NaInSiO4 (I-4)

NaInSiO4 was built from NaGaGeO4 (I-4; itself a constructed crystal) by replacing Ga by In, then replacing Ge by Si.

How was it computed?
r2SCAN: meta-GGA DFT (our DFT code), gave the structure
HSE06: hybrid DFT (our DFT code), at the r2SCAN geometry
PBEsol: plane-wave DFT (our DFT code), relaxed for itself

Computing times, on virtual CPUs of a shared Intel Xeon server
Method | k-points | One run
r2SCAN (our DFT code) | 7×7×7 | 89 s on 1 CPU
PBEsol (our DFT code) | 7×7×7 | 36 s on 1 CPU
SCAN (VASP) | 7×7×7 | not given
TASK (VASP) | 7×7×7 | not given
SCAN0 (VASP) | 4×4×4 | not given
HSE06 (our DFT code) | 4×4×4 | 73 s on 1 CPU
RPA@r2SCAN (VASP) | n/a | not given
One run is the wall time to compute the 7-atom cell from scratch, at fixed geometry with those k-points, plus any analysis of its bands, orbitals and charges, which differs between methods. The RPA's time for a cell covers about twenty starts of its program, on the primitive cell and several k-meshes, which count as one run.

Where are the atoms?
data_NaInSiO4
_symmetry_space_group_name_H-M 'I-4'
_symmetry_Int_Tables_number 82
_cell_length_a 4.917
_cell_length_b 4.917
_cell_length_c 8.748
_cell_angle_alpha 90
_cell_angle_beta 90
_cell_angle_gamma 90
loop_
_atom_site_label
_atom_site_fract_x
_atom_site_fract_y
_atom_site_fract_z
O1 0.3357 0.2789 0.1047
Na1 0 0 0
In1 0.5 0 0.25
Si1 0 0 0.5

Na has 4 O at 2.33 Å; In has 4 O at 2.04 Å; Si has 4 O at 1.64 Å.

What does the calculation predict?
Property | r2SCAN | HSE06 | PBEsol
Band gap (eV) | 3.38 | 4.53 | 2.81
Formation energy (eV/atom) | −2.280 | n/a | −2.115
Volume per atom (Å³) | 15.11 | n/a | 15.19
Mean static permittivity | 5.6 | n/a | 6.0
Bulk modulus (GPa) | n/a | n/a | 46
Harmonic-mean electron mass (m_e) | 0.477 | n/a | 0.472

In r2SCAN the gap is indirect; the valence edge is mainly O p. The cohesive energies that follow leave out zero-point motion and spin-orbit coupling. Auxiliary-field quantum Monte Carlo (AFQMC, in our DFT code with VASP) gives a cohesive energy of 5.09 ± 0.09 eV/atom at the r2SCAN geometry, while PBEsol gives 5.30, r2SCAN gives 5.03, Hartree-Fock gives 3.33 and the RPA on Hartree-Fock's orbitals gives 4.72.

What is known of its stability?
At 0 K, r2SCAN finds no imaginary vibration at the zone centre. The RPA's numerical error is about 5 meV per atom in a crystal with a clear gap and 15 in one without, or at times three times that, so it doesn't resolve smaller differences. In RPA@r2SCAN (VASP), at the r2SCAN geometry, this crystal's formation energy from the elements is −2.303 eV/atom.